Relaxed surfaces of Bi2O3 (P-421c)

Miller indices refer to the conventional cell with roughly a = 7.8 Å, c = 5.7 Å. A slab's termination, or an adsorbate's site, needn't be the most stable one. Unless it was free, the lattice is the bulk crystal's, which may come from another functional.

A (201) slab (32 Bi and 48 O atoms), relaxed in r2SCAN with the first 26 atoms held:
80
Lattice="7.8507 0 0 0 13.7386 0 0 0 27.2795" pbc="T T F"
O 0 5.151 11.54
O 5.583 7.598 11.528
O 2.517 8.172 11.625
O 6.442 10.402 12.433
O 1.657 10.977 12.53
O 3.925 13.424 12.518
O 1.409 3.184 12.935
O 0 7.464 13.151
Bi 5.821 1.386 13.443
O 6.193 3.474 13.439
Bi 5.955 8.32 13.488
Bi 0.212 4.802 13.607
Bi 3.713 11.607 13.562
Bi 4.138 4.66 13.673
Bi 7.638 11.594 13.718
Bi 2.03 1.143 13.792
O 2.268 5.988 13.84
Bi 1.895 8.077 13.837
O 3.925 1.999 14.129
O 5.334 6.278 14.345
O 5.583 12.225 14.749
O 0 9.777 14.762
O 2.517 12.799 14.846
O 6.442 1.29 15.655
O 3.925 4.312 15.739
O 1.657 1.864 15.752
O 2.022 7.346 6.877
Bi 3.424 8.785 7.073
O 2.023 10.308 7.34
Bi 7.57 2.243 7.38
Bi 0.708 5.79 7.682
Bi 2.78 12.205 7.658
O 0.327 0.512 8.289
O 4.551 11.437 8.325
O 0.957 3.598 8.406
O 5.851 2.604 8.457
O 6.829 6.163 8.94
O 3.811 8.623 9.158
O 1.693 6.203 9.484
O 1.89 12.306 9.587
Bi 5.731 10.708 10.11
Bi 0.451 0.108 10.327
Bi 5.968 3.546 10.33
Bi 3.716 6.961 10.389
Bi 4.199 0.108 10.461
O 6.183 12.712 10.536
O 2.27 1.361 10.607
Bi 7.718 7.1 10.628
Bi 2.038 10.205 10.608
O 7.686 2.439 10.689
Bi 1.702 3.422 10.66
O 3.929 10.902 11.112
O 5.019 1.901 11.292
O 1.094 7.562 15.987
O 0.004 12.3 16.167
Bi 5.627 6.04 16.62
O 3.761 7.024 16.591
Bi 3.792 2.362 16.651
O 6.195 8.102 16.673
O 2.258 10.49 16.743
Bi 5.963 12.996 16.672
Bi 0.274 9.355 16.818
Bi 7.641 2.501 16.891
Bi 2.042 5.916 16.949
Bi 4.376 9.355 16.953
Bi 1.806 12.494 17.169
O 5.816 10.895 17.692
O 5.618 3.26 17.795
O 7.736 0.839 18.121
O 2.904 3.299 18.339
O 1.925 6.859 18.823
O 4.883 5.865 18.873
O 4.253 8.95 18.991
O 0.626 11.764 18.955
Bi 4.633 3.673 19.598
Bi 6.705 10.996 19.621
Bi 3.645 7.219 19.899
O 5.949 12.893 19.939
Bi 7.349 0.677 20.207
O 5.948 2.116 20.403

A (201) slab with Bi2O beyond the crystal's formula (32 Bi and 46 O atoms), relaxed in r2SCAN:
78
Lattice="7.8507 0 0 0 13.7386 0 0 0 26.5367" pbc="T T F"
O 6.007 1.624 7.399
O 4.184 4.458 7.372
Bi 4.092 2.548 8.104
O 5.988 7.812 8.074
O 1.735 7.686 8.172
O 7.791 11.756 8.261
Bi 2.111 5.579 8.411
Bi 3.9 8.941 8.443
Bi 5.806 5.754 8.498
Bi 0.045 9.029 8.525
Bi 7.418 2.484 8.611
Bi 5.994 12.61 8.79
Bi 1.811 12.404 8.875
O 2.244 10.4 9.104
O 5.275 10.624 9.117
O 3.893 6.396 9.201
O 7.701 0.571 9.49
O 5.613 3.134 9.581
O 2.579 3.372 9.597
O 1.29 5.705 10.406
O 6.138 6.022 10.648
O 3.984 8.739 10.572
O 6.316 12.474 10.933
O 1.538 12.562 10.948
O 0.038 2.789 11.148
Bi 5.779 10.227 11.436
Bi 7.743 0.267 11.583
Bi 1.916 3.765 11.551
Bi 7.789 7.022 11.577
Bi 3.883 0.099 11.718
Bi 4.048 6.921 11.664
Bi 2.161 10.069 11.763
Bi 6.039 3.518 11.937
O 5.671 1.341 12.011
O 3.966 11.116 12.115
O 2.504 1.651 12.302
O 5.663 7.915 12.646
O 7.741 5.036 12.77
O 2.588 8.122 12.827
O 6.514 10.452 13.709
O 3.816 13.539 13.767
O 1.738 10.66 13.891
O 6.429 3.185 14.235
O 0.04 7.459 14.422
O 1.745 3.496 14.525
Bi 2.114 1.319 14.6
Bi 7.808 4.737 14.818
Bi 6.086 8.506 14.774
Bi 0.123 11.654 14.872
Bi 5.841 1.071 14.985
Bi 3.817 4.569 14.954
Bi 3.863 11.553 14.96
Bi 1.854 8.348 15.101
O 3.963 2.048 15.388
O 5.464 6.013 15.588
O 2.391 6.101 15.603
O 2.213 12.552 15.889
O 0.059 9.836 15.964
O 5.215 12.87 16.131
O 6.504 1.465 16.94
O 1.688 1.703 16.956
O 3.776 4.265 17.046
O 7.818 12.179 17.336
O 1.35 7.951 17.42
O 6.169 8.175 17.433
Bi 2.069 5.965 17.747
Bi 5.736 6.171 17.662
Bi 3.493 2.352 17.926
Bi 3.97 9.546 18.012
Bi 1.881 12.821 18.038
Bi 7.825 9.634 18.093
Bi 6.036 12.996 18.126
O 3.865 6.819 18.276
Bi 0.166 2.288 18.433
O 5.66 10.889 18.365
O 2.063 10.763 18.462
O 2.082 3.213 19.138
O 0.258 0.378 19.165

A (201) slab with Bi4O2 beyond the crystal's formula (32 Bi and 44 O atoms), relaxed in r2SCAN:
76
Lattice="7.8507 0 0 0 13.7386 0 0 0 26.5367" pbc="T T F"
O 0.065 11.777 8.038
O 1.593 7.507 8.124
O 6.092 7.699 8.068
O 6.067 0.93 8.228
Bi 5.902 5.658 8.346
Bi 5.977 12.448 8.347
Bi 3.854 8.782 8.414
Bi 1.975 5.426 8.549
Bi 0.072 8.897 8.621
Bi 7.531 2.313 8.665
Bi 3.892 2.008 8.794
O 3.927 6.117 8.774
Bi 1.907 12.248 8.839
O 5.2 10.404 9.026
O 2.207 10.165 9.121
O 0.719 0.584 9.408
O 5.541 3.319 9.4
O 2.436 3.429 9.638
O 6.434 5.827 10.373
O 3.999 8.527 10.502
O 6.198 12.511 10.469
O 1.603 5.853 10.572
O 7.73 2.721 10.822
O 1.461 12.23 10.919
Bi 5.748 10.353 11.174
Bi 0.176 0.184 11.392
Bi 7.824 7.045 11.488
Bi 3.942 0.242 11.63
Bi 1.751 3.589 11.747
Bi 5.941 3.68 11.661
Bi 3.965 6.889 11.783
Bi 2.134 10.049 11.852
O 3.966 11.022 12.014
O 2.029 1.333 12.054
O 5.521 1.583 12.138
O 7.749 4.572 12.619
O 5.709 7.77 12.645
O 2.677 8.044 12.94
O 6.602 10.531 13.597
O 3.823 0.264 13.918
O 1.783 10.805 13.892
O 1.595 3.253 14.399
O 5.955 3.503 14.483
O 0.041 7.553 14.522
Bi 6.06 8.526 14.684
Bi 5.677 1.247 14.79
Bi 0.039 11.686 14.754
Bi 2.016 1.156 14.876
Bi 0.017 4.594 14.906
Bi 3.899 11.529 15.048
Bi 4.101 4.652 15.145
Bi 1.823 8.221 15.363
O 5.386 6.345 15.618
O 3.805 2.116 15.714
O 0.074 10.048 16.035
O 5.529 12.722 15.965
O 2.272 6.064 16.067
O 2.508 12.748 16.163
O 6.362 1.407 16.899
O 1.615 1.517 17.136
O 4.645 4.253 17.129
O 6.132 8.41 17.415
O 1.275 8.171 17.511
Bi 7.818 2.828 17.742
Bi 5.832 6.327 17.698
O 0.002 12.457 17.763
Bi 3.606 2.523 17.872
Bi 3.997 9.678 17.916
Bi 5.9 13.149 17.987
Bi 7.779 9.793 18.123
Bi 2.051 6.127 18.19
Bi 1.977 12.917 18.19
O 2.142 3.906 18.308
O 5.519 11.068 18.412
O 3.99 6.798 18.499
O 2.167 10.876 18.468

A (201) slab with Bi4O2 beyond the crystal's formula (32 Bi and 44 O atoms), relaxed in r2SCAN:
76
Lattice="7.8507 0 0 0 13.7386 0 0 0 26.3678" pbc="T T F"
O 3.88 4.287 7.34
O 6.103 7.762 7.948
Bi 7.315 2.278 8.044
O 7.767 11.726 8.124
O 1.784 7.674 8.184
Bi 3.891 2.537 8.34
Bi 5.828 5.739 8.277
Bi 3.795 8.85 8.36
Bi 0.056 9.021 8.444
Bi 2.105 5.509 8.581
Bi 1.798 12.376 8.691
Bi 5.996 12.598 8.738
O 2.239 10.383 8.955
O 5.252 10.631 9.047
O 3.985 6.426 9.059
O 7.715 0.57 9.293
O 5.738 3.01 9.361
O 2.893 3.591 9.856
O 6.498 5.754 10.322
O 3.92 8.736 10.484
O 1.66 5.92 10.667
O 6.309 12.463 10.843
O 1.534 12.566 10.765
O 0.029 2.778 11.156
Bi 5.72 10.258 11.259
Bi 0.083 0.377 11.41
Bi 6.018 3.669 11.541
Bi 7.802 7.017 11.517
Bi 3.875 0.086 11.607
Bi 3.86 6.935 11.611
Bi 2.09 10.134 11.721
Bi 1.859 3.624 11.832
O 2.187 1.409 11.973
O 5.414 1.555 12.042
O 3.926 11.144 12.006
O 5.609 7.812 12.585
O 7.721 5.02 12.703
O 2.497 8.132 12.721
O 6.422 10.443 13.647
O 3.796 13.555 13.665
O 1.683 10.763 13.783
O 1.489 3.282 14.326
O 6.113 3.427 14.395
O 0 7.431 14.362
Bi 5.784 1.212 14.536
Bi 6.015 8.441 14.647
Bi 2.092 1.167 14.827
Bi 7.8 4.75 14.761
Bi 7.785 11.64 14.757
Bi 3.877 11.558 14.851
Bi 4.008 4.459 14.958
Bi 1.795 8.317 15.109
O 3.955 2.058 15.212
O 2.383 6.112 15.525
O 5.459 6.009 15.603
O 5.586 12.654 15.701
O 7.845 9.839 15.884
O 2.573 12.821 16.046
O 6.819 1.246 16.512
O 1.812 1.826 17.006
O 3.789 4.266 17.075
O 1.327 7.944 17.321
O 0.059 12.149 17.309
O 6.165 8.192 17.413
Bi 2.071 5.977 17.63
Bi 5.723 6.199 17.677
Bi 6.03 13.066 17.787
Bi 3.981 9.554 17.924
Bi 7.817 2.299 18.028
Bi 7.72 9.725 18.007
Bi 1.903 12.836 18.091
O 3.842 6.849 18.244
O 5.71 10.901 18.183
Bi 3.39 2.558 18.324
O 2.178 10.813 18.42
O 7.805 0.549 19.028
